Relaxed structures from a DFT study of an interstitial O2 molecule in amorphous In-Ga-Zn oxide (In:Ga:Zn = 3:1:2)

They can include metastable forms and reference structures, such as a clean host or a free molecule. Learned potentials proposed many of the starting structures, and made any amorphous part.

A periodic cell (Ga12In36O98Zn24, net moment 2 μB), relaxed in r2SCAN:
170
Lattice="12.8635 0 0 0 12.8635 0 0 0 12.8635" pbc="T T T"
In 9.914 7.805 0.041
O 10.135 9.82 0.224
Ga 12.023 9.966 0.156
In 3.682 12.287 0.157
O 6.483 1.462 0.26
Zn 3.147 5.8 0.253
Zn 4.167 8.823 0.312
O 6.115 8.849 0.31
In 12.776 4.618 0.43
O 12.05 8.006 0.353
O 10.92 3.353 0.507
O 1.383 3.24 0.695
O 4.382 4.127 0.75
O 1.283 6.357 0.79
O 2.979 10.34 0.805
O 3.497 1.311 0.977
Zn 8.348 1.353 1.147
In 6.975 10.665 1.142
O 7.948 3.465 1.275
In 6.353 6.857 1.275
O 4.222 7.101 1.278
O 8.536 12.071 1.335
In 9.619 4.793 1.398
O 5.347 11.956 1.432
O 8.542 6.842 1.486
O 0.133 0.644 1.607
Zn 11.607 2.046 1.737
O 0.028 10.482 1.731
Zn 1.832 1.84 1.927
O 11.575 5.494 2.03
In 5.453 1.076 2.061
In 12.688 7.329 2.24
Ga 1.78 10.178 2.199
O 9.965 1.123 2.537
Ga 4.452 4.278 2.561
O 7.743 9.444 2.646
O 6.079 5.301 2.834
O 10.693 8.196 2.841
Ga 8.875 8.002 2.941
O 1.76 8.496 2.981
Ga 9.261 12.262 2.97
O 3.023 5.158 3.247
In 3.427 7.203 3.22
O 4.418 10.069 3.172
O 7.228 1.408 3.299
O 4.893 2.673 3.309
In 7.388 3.522 3.338
In 12.639 12.212 3.278
O 12.108 2.937 3.449
O 9.483 4.049 3.481
O 1.78 11.556 3.467
O 10.766 11.484 3.668
O 2.077 2.071 3.777
O 5.194 10.767 3.788
O 5.167 7.723 4.131
Zn 10.989 9.577 4.119
In 11.442 4.969 4.198
O 0.173 6.595 4.161
O 8.039 11.848 4.307
In 10.365 2.095 4.399
O 8.037 7.343 4.4
Zn 7.479 9.956 4.515
Zn 1.706 5.321 4.632
Zn 3.718 1.942 4.711
Ga 0.595 2.331 4.771
O 12.437 0.704 4.941
In 6.412 6.162 4.949
Zn 7.456 0.644 5.115
Ga 2.574 11.572 5.122
O 3.952 12.805 5.088
O 6.754 4.088 5.223
O 12.574 9.737 5.208
In 1.144 8.279 5.252
O 9.372 9.671 5.274
O 0.432 4.189 5.402
O 2.732 6.882 5.408
O 10.419 6.234 5.588
O 2.817 9.767 5.63
O 9.352 0.888 5.749
Zn 9.569 11.651 5.757
O 10.721 3.468 5.96
In 4.531 8.552 5.991
O 6.322 9.589 6.011
In 8.995 7.872 6.237
O 4.292 2.472 6.518
O 1.244 2.01 6.628
O 7.91 6.097 6.733
O 5.249 6.645 6.732
O 1.732 11.924 6.737
Zn 11.723 6.769 6.835
O 6.582 0.879 6.918
In 6.298 3.124 6.96
Zn 11.869 9.863 7.005
In 0.021 0.202 7.132
In 4.507 0.231 7.059
In 9.478 4.801 7.083
O 0.583 7.399 7.159
O 11.169 11.686 7.16
In 12.461 3.592 7.267
Zn 3.296 6.324 7.253
Zn 9.847 1.731 7.508
O 10.639 8.397 7.531
O 8.405 11.462 7.456
O 8.421 3.088 7.748
O 3.417 8.364 7.945
In 6.768 10.157 7.92
In 2.431 10.303 7.919
O 4.509 11.136 7.856
O 11.726 1.743 7.998
In 2.687 2.833 7.965
O 11.371 5.234 8.04
In 6.665 6.466 8.337
O 7.836 8.401 8.277
O 3.212 4.84 8.44
Ga 7.501 0.205 8.51
O 0.377 9.817 8.541
Ga 9.921 11.702 8.552
O 6.18 4.3 8.688
O 3.565 1.021 8.757
O 0.888 3.62 8.917
Ga 0.266 7.99 8.891
O 9.291 0.509 9.011
O 6.591 11.668 9.324
O 9.061 6.051 9.371
In 9.693 8.357 9.448
O 0.307 12.689 9.367
Zn 7.601 3.152 9.55
O 6.778 1.371 9.816
O 1.616 7.158 9.839
Ga 4.783 11.218 9.832
O 10.324 10.544 9.914
O 2.857 10.966 9.943
In 12.761 2.009 9.972
Zn 4.588 4.755 9.995
Zn 1.618 5.118 9.953
O 5.375 6.579 9.953
O 11.65 7.556 9.992
In 3.823 7.947 9.981
Zn 2.154 0.051 10.124
O 11 3.36 10.104
Zn 12.404 10.965 10.116
Zn 4.848 1.436 10.164
In 11.098 5.436 10.178
O 5.359 9.466 10.153
O 1.982 1.915 10.737
O 4.871 3.087 11.108
In 8.107 5.866 11.205
O 4.786 12.536 11.218
O 8.164 3.665 11.289
O 0.016 5.395 11.344
O 8.493 8.098 11.25
Zn 6.905 9.283 11.317
O 2.98 5.028 11.352
O 0.275 9.594 11.481
Zn 6.915 0.202 11.576
In 10.048 2.445 11.626
Zn 2.065 10.274 11.648
O 12.049 1.474 11.829
In 0.755 7.427 11.816
O 2.892 8.403 11.784
O 7.491 11.111 11.928
O 8.96 0.781 12.102
O 1.716 12.267 12.132
In 3.003 2.991 12.226
O 9.994 5.812 12.23
In 9.556 11.615 12.176
O 11.705 11.685 12.203
O 6.54 5.654 12.475
Ga 0.085 0.127 12.64
In 6.359 3.537 12.617

A periodic cell (Ga12In36O98Zn24, net moment 2 μB), relaxed in HSE06:
170
Lattice="12.8635 0 0 0 12.8635 0 0 0 12.8635" pbc="T T T"
In 9.903 7.813 0.057
O 10.135 9.819 0.237
Ga 12.019 9.965 0.16
In 3.679 12.288 0.153
O 6.492 1.488 0.261
Zn 3.13 5.794 0.258
Zn 4.161 8.818 0.314
O 6.117 8.854 0.324
In 12.776 4.62 0.417
O 12.038 8.005 0.355
O 10.927 3.353 0.51
O 1.393 3.266 0.689
O 4.394 4.126 0.745
O 1.263 6.366 0.769
O 2.989 10.348 0.818
O 3.495 1.307 0.963
Zn 8.345 1.381 1.177
In 6.346 6.843 1.247
In 6.96 10.67 1.156
O 7.944 3.5 1.279
O 4.226 7.096 1.281
In 9.629 4.795 1.4
O 5.354 11.982 1.421
O 8.523 12.07 1.366
O 8.518 6.857 1.489
O 0.132 0.646 1.601
Zn 11.606 2.046 1.745
O 0.038 10.479 1.724
Zn 1.835 1.857 1.917
In 5.451 1.1 2.036
O 11.582 5.478 2.029
In 12.675 7.316 2.228
Ga 1.779 10.169 2.202
O 9.964 1.122 2.548
Ga 4.458 4.282 2.553
O 7.731 9.464 2.662
O 6.075 5.311 2.832
O 10.671 8.184 2.833
Ga 8.851 8.013 2.942
O 1.773 8.487 2.977
Ga 9.276 12.261 2.984
O 3.034 5.169 3.235
In 3.431 7.202 3.222
O 4.439 10.126 3.184
O 7.218 1.441 3.294
O 4.876 2.669 3.292
In 7.39 3.547 3.336
In 12.649 12.222 3.268
O 12.097 2.934 3.459
O 9.482 4.048 3.478
O 1.764 11.534 3.483
O 10.788 11.478 3.645
O 2.067 2.094 3.769
O 5.18 10.829 3.797
O 0.175 6.586 4.135
O 5.146 7.731 4.15
Zn 10.991 9.57 4.107
In 11.454 4.962 4.192
O 8.06 11.857 4.319
In 10.357 2.108 4.393
O 8.028 7.35 4.41
Zn 7.492 9.963 4.543
Zn 1.702 5.312 4.613
Zn 3.71 1.932 4.704
Ga 0.591 2.325 4.771
O 12.456 0.694 4.933
In 6.404 6.181 4.946
Zn 7.47 0.656 5.108
Ga 2.547 11.561 5.142
O 3.907 12.808 5.127
O 6.748 4.112 5.216
O 12.565 9.676 5.214
In 1.147 8.254 5.255
O 9.378 9.657 5.278
O 0.428 4.183 5.402
O 2.725 6.865 5.409
O 10.428 6.21 5.574
O 2.813 9.757 5.638
O 9.363 0.898 5.735
Zn 9.58 11.648 5.761
O 10.727 3.454 5.957
In 4.528 8.565 6.001
O 6.297 9.619 6.026
In 9.018 7.852 6.225
O 4.301 2.483 6.508
O 1.24 2.009 6.626
O 5.262 6.664 6.726
O 1.681 11.887 6.74
O 7.932 6.1 6.751
O 6.579 0.89 6.919
In 6.296 3.139 6.947
Zn 11.711 6.747 6.854
In 9.479 4.78 7.046
Zn 11.873 9.849 7.009
In 0.012 0.202 7.132
In 4.513 0.245 7.068
O 0.578 7.375 7.154
O 11.173 11.679 7.153
In 12.464 3.579 7.265
Zn 3.311 6.328 7.254
O 8.408 11.459 7.45
Zn 9.848 1.727 7.504
O 10.633 8.372 7.523
O 8.419 3.091 7.734
In 2.688 2.836 7.939
In 6.8 10.149 7.917
In 2.432 10.309 7.928
O 4.481 11.166 7.868
O 11.733 1.741 7.999
O 11.352 5.199 8.03
O 3.419 8.376 7.955
In 6.664 6.47 8.328
O 7.836 8.393 8.286
O 3.211 4.824 8.422
Ga 7.497 0.201 8.505
O 0.393 9.793 8.533
Ga 9.921 11.691 8.542
O 3.569 1.053 8.746
O 6.19 4.304 8.669
O 0.893 3.603 8.91
Ga 0.285 7.972 8.88
O 9.286 0.494 8.992
O 6.588 11.655 9.301
O 9.09 6.062 9.408
In 9.703 8.34 9.444
O 0.301 12.686 9.368
Zn 7.595 3.148 9.543
O 6.784 1.357 9.823
O 1.619 7.151 9.848
Ga 4.781 11.215 9.826
O 5.351 6.583 9.913
O 10.356 10.5 9.851
O 2.854 10.964 9.947
In 12.77 2.002 9.972
Zn 4.581 4.756 9.983
Zn 1.62 5.108 9.953
O 11.662 7.535 9.965
In 3.831 7.967 9.983
Zn 2.145 0.044 10.131
O 11.017 3.358 10.126
Zn 12.395 10.939 10.092
Zn 4.85 1.435 10.168
In 11.102 5.427 10.16
O 5.36 9.474 10.177
O 1.976 1.9 10.761
O 4.876 3.092 11.107
In 8.142 5.862 11.223
O 4.777 12.531 11.214
O 8.172 3.666 11.281
O -0.001 5.4 11.343
O 8.511 8.101 11.255
Zn 6.92 9.295 11.333
O 2.973 5.01 11.356
O 0.264 9.591 11.488
Zn 6.926 0.212 11.588
In 10.065 2.449 11.636
Zn 2.057 10.267 11.649
O 12.052 1.464 11.818
In 0.734 7.427 11.805
O 2.894 8.406 11.775
O 7.508 11.127 11.954
O 8.982 0.802 12.144
O 1.712 12.254 12.146
In 3.006 2.992 12.218
O 11.684 11.687 12.23
O 9.994 5.82 12.269
In 9.551 11.644 12.282
O 6.549 5.658 12.448
Ga 0.081 0.119 12.635
In 6.365 3.549 12.603

A periodic cell (Ga12In36O98Zn24, charge -1, net moment 1 μB), relaxed in r2SCAN:
170
Lattice="12.8635 0 0 0 12.8635 0 0 0 12.8635" pbc="T T T"
In 9.937 7.82 0.072
Zn 3.151 5.821 0.241
Ga 12.071 9.988 0.185
In 3.672 12.306 0.154
O 6.468 1.455 0.291
O 12.075 8.02 0.347
Zn 4.165 8.841 0.311
O 6.113 8.855 0.31
O 10.173 9.832 0.273
In 12.773 4.62 0.416
O 10.92 3.345 0.508
O 2.924 10.361 0.643
O 1.362 3.218 0.67
O 4.376 4.132 0.746
O 1.279 6.337 0.767
O 3.494 1.327 0.98
Zn 8.332 1.364 1.176
In 6.907 10.669 1.193
O 7.95 3.463 1.282
In 6.352 6.877 1.297
O 4.224 7.106 1.27
In 9.619 4.795 1.398
O 8.497 12.062 1.374
O 8.539 6.851 1.489
O 5.29 11.951 1.502
O 0.136 0.649 1.611
Zn 11.609 2.042 1.742
O 0.137 10.485 1.731
Zn 1.83 1.847 1.931
O 11.576 5.498 2.016
In 5.433 1.071 2.105
In 12.704 7.331 2.239
Ga 1.934 10.164 2.244
O 9.957 1.121 2.536
Ga 4.45 4.309 2.555
O 7.702 9.425 2.66
O 6.092 5.296 2.836
O 10.68 8.197 2.817
O 3.924 9.8 2.893
Ga 8.862 8.004 2.956
O 1.664 8.434 2.958
Ga 9.262 12.262 2.988
O 3.028 5.209 3.225
In 3.434 7.272 3.211
O 7.224 1.413 3.317
O 4.909 2.712 3.315
In 7.386 3.525 3.345
In 12.687 12.165 3.272
O 12.114 2.934 3.446
O 9.489 4.045 3.475
O 1.815 11.577 3.48
O 10.783 11.482 3.641
O 2.105 2.13 3.77
O 4.44 10.529 3.864
Zn 10.974 9.574 4.104
In 11.442 4.966 4.187
O 0.143 6.563 4.171
O 5.189 7.672 4.152
O 8.027 11.85 4.316
In 10.384 2.072 4.399
O 8.049 7.3 4.401
Zn 7.388 9.985 4.493
Zn 1.712 5.319 4.611
Zn 3.736 1.989 4.732
Ga 0.616 2.329 4.766
O 12.463 0.7 4.925
In 6.412 6.143 4.971
Ga 2.827 11.508 5.013
O 4.085 0.028 5.059
Zn 7.439 0.642 5.134
O 9.345 9.671 5.242
O 12.55 9.713 5.2
O 6.796 4.079 5.25
In 1.12 8.253 5.254
O 0.443 4.18 5.394
O 2.725 6.87 5.415
O 10.404 6.224 5.579
O 9.353 0.877 5.747
O 2.763 9.71 5.707
Zn 9.553 11.632 5.762
O 10.722 3.456 5.947
In 4.533 8.549 5.97
O 6.326 9.578 6.023
In 8.974 7.889 6.231
O 1.275 2.017 6.629
O 4.292 2.515 6.55
O 1.92 11.991 6.671
O 7.911 6.109 6.753
O 5.253 6.643 6.756
Zn 11.696 6.765 6.835
O 6.583 0.882 6.948
In 6.302 3.119 6.984
In 9.464 4.788 7.039
Zn 11.857 9.859 6.995
In 0.109 0.176 7.088
In 4.478 0.24 7.062
O 11.194 11.695 7.141
In 12.459 3.594 7.247
O 0.563 7.373 7.156
Zn 3.299 6.334 7.262
Zn 9.87 1.721 7.504
O 10.622 8.399 7.519
O 8.419 11.46 7.466
O 8.437 3.081 7.756
In 6.764 10.171 7.925
In 2.453 10.319 7.884
O 4.562 11.138 7.862
O 11.76 1.72 7.961
In 2.686 2.841 8.005
O 11.338 5.221 8.027
O 3.438 8.361 7.966
O 7.833 8.415 8.294
In 6.674 6.477 8.358
Ga 7.515 0.209 8.53
O 3.218 4.85 8.459
O 0.396 9.819 8.505
Ga 9.951 11.708 8.544
O 6.198 4.303 8.707
O 3.592 1.024 8.776
O 0.867 3.651 8.898
Ga 0.271 7.993 8.876
O 9.313 0.51 9.012
O 0.334 12.676 9.327
O 9.049 6.07 9.401
O 6.623 11.668 9.359
In 9.695 8.368 9.453
Zn 7.629 3.167 9.562
O 6.81 1.379 9.843
O 1.607 7.158 9.829
Ga 4.798 11.222 9.842
In 12.754 2.01 9.935
Zn 1.614 5.128 9.949
O 10.367 10.531 9.882
O 2.873 10.968 9.928
Zn 4.596 4.761 10.005
O 5.397 6.58 9.983
O 11.651 7.557 9.972
In 3.84 7.95 9.987
Zn 2.163 0.071 10.115
O 10.979 3.353 10.085
Zn 12.421 10.957 10.09
Zn 4.88 1.44 10.173
In 11.085 5.434 10.163
O 5.37 9.474 10.181
O 1.993 1.973 10.667
O 4.878 3.089 11.117
In 8.107 5.888 11.237
O 4.798 12.543 11.228
O 8.169 3.674 11.308
O 2.978 5.028 11.347
O 0.001 5.394 11.328
O 8.516 8.123 11.276
Zn 6.922 9.302 11.339
O 0.276 9.618 11.465
Zn 6.924 0.201 11.602
In 10.052 2.441 11.628
Zn 2.071 10.28 11.624
O 12.052 1.478 11.794
In 0.762 7.431 11.806
O 2.892 8.35 11.782
O 7.489 11.12 11.977
O 8.965 0.787 12.142
O 1.718 12.342 12.084
In 2.996 2.999 12.216
O 10.001 5.824 12.246
O 11.7 11.704 12.247
In 9.551 11.622 12.274
O 6.545 5.656 12.503
Ga 0.087 0.147 12.639
In 6.356 3.536 12.634

A periodic cell (Ga12In36O98Zn24, charge -1, net moment 1 μB), relaxed in HSE06:
170
Lattice="12.8635 0 0 0 12.8635 0 0 0 12.8635" pbc="T T T"
In 9.929 7.829 0.093
In 3.667 12.308 0.148
Zn 3.139 5.812 0.245
Ga 12.065 9.991 0.192
O 6.478 1.485 0.288
Zn 4.159 8.838 0.312
O 6.115 8.863 0.325
O 10.17 9.831 0.285
In 12.776 4.627 0.403
O 12.069 8.024 0.351
O 10.93 3.35 0.508
O 1.376 3.249 0.666
O 4.391 4.132 0.742
O 1.266 6.348 0.746
O 2.931 10.369 0.651
O 3.492 1.326 0.959
Zn 8.331 1.395 1.204
In 6.889 10.676 1.211
O 7.951 3.498 1.281
In 6.345 6.862 1.267
O 4.229 7.102 1.272
In 9.634 4.801 1.399
O 8.479 12.069 1.409
O 8.513 6.869 1.494
O 5.297 11.982 1.486
O 0.136 0.657 1.605
Zn 11.608 2.049 1.749
O 0.145 10.486 1.727
Zn 1.834 1.866 1.919
O 11.589 5.491 2.009
In 5.433 1.099 2.074
In 12.704 7.324 2.229
Ga 1.934 10.16 2.248
Ga 4.46 4.309 2.55
O 9.961 1.122 2.555
O 7.693 9.452 2.677
O 6.093 5.301 2.833
O 10.656 8.187 2.81
O 1.675 8.423 2.95
O 3.922 9.829 2.907
Ga 8.836 8.018 2.958
Ga 9.273 12.266 3.006
O 3.041 5.212 3.216
In 3.435 7.265 3.209
O 7.217 1.449 3.308
O 4.886 2.701 3.297
In 7.406 3.552 3.342
In 12.69 12.177 3.254
O 12.114 2.943 3.45
O 9.498 4.051 3.466
O 1.79 11.556 3.499
O 10.8 11.477 3.62
O 2.095 2.129 3.765
O 4.419 10.549 3.864
O 0.146 6.553 4.148
Zn 10.97 9.568 4.093
In 11.453 4.96 4.176
O 5.165 7.672 4.169
O 8.043 11.863 4.331
In 10.412 2.061 4.406
O 8.035 7.31 4.411
Zn 7.387 9.998 4.518
Zn 1.71 5.315 4.596
Zn 3.731 1.969 4.724
Ga 0.616 2.327 4.766
O 12.456 0.707 4.911
In 6.405 6.158 4.967
Ga 2.786 11.501 5.041
O 4.035 0.019 5.111
Zn 7.46 0.665 5.124
O 6.792 4.099 5.239
O 12.535 9.648 5.206
O 9.339 9.659 5.243
In 1.123 8.229 5.257
O 0.447 4.171 5.4
O 2.719 6.857 5.414
O 10.411 6.2 5.563
O 9.365 0.884 5.74
O 2.761 9.699 5.717
Zn 9.555 11.625 5.769
O 10.732 3.441 5.941
In 4.527 8.556 5.975
O 6.296 9.606 6.041
In 8.993 7.869 6.219
O 4.307 2.524 6.537
O 1.272 2.006 6.623
O 5.266 6.659 6.748
O 1.844 11.944 6.672
O 7.933 6.109 6.77
Zn 11.683 6.745 6.849
O 6.59 0.898 6.949
In 6.304 3.137 6.971
In 9.469 4.769 7
Zn 11.859 9.842 6.999
In 0.093 0.177 7.091
In 4.505 0.254 7.078
O 0.558 7.347 7.15
O 11.194 11.685 7.132
In 12.463 3.581 7.246
Zn 3.314 6.339 7.264
Zn 9.871 1.718 7.505
O 10.612 8.374 7.509
O 8.417 11.454 7.465
O 8.438 3.087 7.742
In 6.784 10.162 7.929
In 2.453 10.321 7.891
O 4.535 11.164 7.875
O 11.766 1.72 7.965
In 2.689 2.842 7.968
O 11.323 5.187 8.015
O 3.442 8.37 7.976
In 6.67 6.481 8.348
O 7.83 8.408 8.301
O 3.217 4.833 8.439
Ga 7.514 0.204 8.528
O 0.411 9.791 8.495
Ga 9.95 11.694 8.534
O 6.208 4.308 8.688
O 3.595 1.056 8.762
O 0.877 3.629 8.89
Ga 0.289 7.971 8.865
O 9.31 0.493 8.997
O 6.616 11.66 9.338
O 0.326 12.672 9.327
O 9.083 6.084 9.438
In 9.704 8.348 9.448
Zn 7.623 3.165 9.555
O 6.815 1.367 9.848
O 1.609 7.149 9.838
O 10.401 10.486 9.816
Ga 4.793 11.22 9.84
In 12.765 2.004 9.938
Zn 1.617 5.116 9.949
O 5.372 6.584 9.941
O 11.663 7.538 9.944
O 2.867 10.963 9.932
Zn 4.589 4.762 9.992
In 3.848 7.97 9.99
Zn 2.151 0.063 10.123
O 10.998 3.352 10.107
In 11.094 5.427 10.143
Zn 12.421 10.924 10.055
Zn 4.879 1.441 10.177
O 5.372 9.483 10.203
O 1.986 1.953 10.696
O 4.885 3.095 11.116
O 4.787 12.541 11.223
O 8.181 3.678 11.299
O 2.973 5.01 11.35
O 12.851 5.401 11.327
In 8.146 5.886 11.255
O 8.535 8.127 11.282
Zn 6.938 9.315 11.36
O 0.264 9.621 11.472
Zn 6.936 0.213 11.614
In 10.07 2.446 11.638
Zn 2.064 10.275 11.635
O 12.054 1.468 11.783
In 0.745 7.435 11.796
O 2.893 8.353 11.773
O 7.504 11.139 12.005
O 1.709 12.33 12.096
O 8.986 0.808 12.183
In 3.001 2.998 12.209
O 10.002 5.835 12.288
O 11.673 11.711 12.293
In 9.544 11.651 12.378
O 6.555 5.662 12.473
Ga 0.08 0.141 12.636
In 6.365 3.551 12.619

A periodic cell (Ga12In36O98Zn24, charge -2), relaxed in r2SCAN:
170
Lattice="12.8635 0 0 0 12.8635 0 0 0 12.8635" pbc="T T T"
In 9.907 7.815 0.083
Zn 3.11 5.819 0.22
Ga 12.058 9.99 0.199
In 3.64 12.297 0.154
O 6.429 1.444 0.296
O 12.041 8.016 0.339
O 6.09 8.843 0.339
O 10.154 9.828 0.286
In 12.736 4.602 0.403
Zn 4.134 8.851 0.359
O 10.89 3.323 0.506
O 2.893 10.363 0.621
O 1.328 3.205 0.664
O 4.338 4.117 0.731
O 1.232 6.308 0.746
O 3.464 1.316 0.981
Zn 8.295 1.351 1.166
O 4.19 7.077 1.24
In 6.866 10.659 1.219
O 7.931 3.434 1.273
In 6.312 6.864 1.327
In 9.583 4.78 1.391
O 8.461 12.06 1.383
O 8.51 6.838 1.495
O 5.252 11.937 1.505
O 0.109 0.645 1.612
O 0.152 10.511 1.716
Zn 11.577 2.025 1.754
Zn 1.8 1.834 1.924
O 11.537 5.467 2.018
In 5.396 1.049 2.119
In 12.65 7.301 2.237
Ga 1.965 10.127 2.271
O 9.913 1.127 2.531
Ga 4.405 4.32 2.542
O 7.709 9.427 2.667
O 6.08 5.243 2.808
O 10.653 8.189 2.806
O 1.511 8.393 2.928
Ga 8.837 7.985 2.963
O 3.763 9.566 2.968
Ga 9.248 12.263 2.987
O 2.99 5.239 3.189
In 3.391 7.334 3.178
O 7.182 1.395 3.334
O 4.88 2.72 3.296
In 7.33 3.503 3.333
In 12.707 12.131 3.278
O 12.063 2.9 3.472
O 9.443 4.033 3.48
O 1.836 11.561 3.483
O 10.775 11.485 3.62
O 2.081 2.149 3.758
O 4.427 10.337 4.034
O 5.23 7.562 4.063
Zn 10.945 9.575 4.086
In 11.407 4.954 4.207
O 0.079 6.526 4.188
O 8.02 11.854 4.321
In 10.293 2.104 4.39
O 8.054 7.258 4.405
Zn 7.377 10.004 4.484
Zn 1.689 5.32 4.591
Zn 3.718 1.966 4.705
Ga 0.593 2.305 4.766
O 12.506 0.646 4.94
Ga 2.971 11.403 4.927
O 4.149 0.023 4.999
In 6.402 6.114 4.983
Zn 7.38 0.618 5.153
In 1.065 8.237 5.234
O 9.337 9.672 5.24
O 12.506 9.713 5.197
O 6.785 4.056 5.259
O 0.43 4.161 5.387
O 2.696 6.885 5.369
O 10.358 6.212 5.598
O 9.318 0.881 5.747
In 4.535 8.641 5.755
O 2.645 9.665 5.78
Zn 9.544 11.636 5.762
O 10.687 3.455 5.958
O 6.406 9.488 6.031
In 8.918 7.903 6.239
O 4.257 2.513 6.524
O 1.27 2.017 6.626
O 5.222 6.73 6.713
O 2.079 12.05 6.689
O 7.873 6.11 6.775
Zn 11.659 6.763 6.836
In 4.341 0.213 7.041
O 6.525 0.86 6.959
In 6.272 3.082 6.983
Zn 11.818 9.853 6.991
In 0.158 0.155 7.076
In 9.433 4.793 7.07
O 11.182 11.7 7.14
In 12.44 3.585 7.239
Zn 3.289 6.436 7.245
O 0.527 7.366 7.154
Zn 9.862 1.717 7.503
O 10.581 8.397 7.52
O 8.395 11.456 7.461
O 8.413 3.072 7.762
O 11.76 1.702 7.945
In 6.731 10.167 7.928
In 2.452 10.297 7.879
O 4.598 11.122 7.864
In 2.678 2.884 7.972
O 11.326 5.211 8.029
O 3.424 8.361 8.01
In 6.59 6.506 8.332
O 7.8 8.414 8.329
O 3.194 4.898 8.422
Ga 7.479 0.199 8.526
O 0.371 9.822 8.495
Ga 9.929 11.709 8.538
O 6.155 4.301 8.684
O 3.561 1.057 8.776
O 0.855 3.647 8.889
Ga 0.246 7.997 8.87
O 9.284 0.509 9.002
O 0.329 12.663 9.308
O 9.052 6.06 9.411
O 6.634 11.649 9.395
In 9.67 8.363 9.46
Zn 7.588 3.169 9.557
O 6.784 1.375 9.841
O 1.565 7.157 9.837
In 12.737 2.002 9.923
Zn 1.587 5.137 9.927
O 10.346 10.53 9.876
O 2.865 10.973 9.923
Ga 4.794 11.215 9.852
Zn 4.56 4.759 9.986
O 5.381 6.573 10
O 11.627 7.559 9.97
In 3.815 7.948 10.012
Zn 2.148 0.072 10.112
O 10.954 3.338 10.076
Zn 12.401 10.949 10.081
Zn 4.858 1.442 10.162
In 11.059 5.427 10.161
O 5.342 9.47 10.226
O 1.954 1.963 10.685
O 4.854 3.09 11.108
In 8.076 5.885 11.231
O 4.775 12.547 11.227
O 8.139 3.667 11.301
O 2.947 5.017 11.327
O 12.831 5.378 11.317
O 8.493 8.116 11.287
Zn 6.897 9.29 11.367
O 0.251 9.621 11.463
Zn 6.889 0.184 11.602
In 10.025 2.425 11.617
Zn 2.052 10.27 11.62
O 12.02 1.46 11.776
In 0.725 7.427 11.805
O 2.862 8.33 11.803
O 7.459 11.107 12.003
O 8.932 0.774 12.136
O 1.687 12.342 12.072
In 2.968 2.994 12.213
O 9.97 5.814 12.254
In 9.52 11.611 12.289
O 11.668 11.7 12.253
O 6.533 5.647 12.521
Ga 0.06 0.141 12.64
In 6.324 3.53 12.637
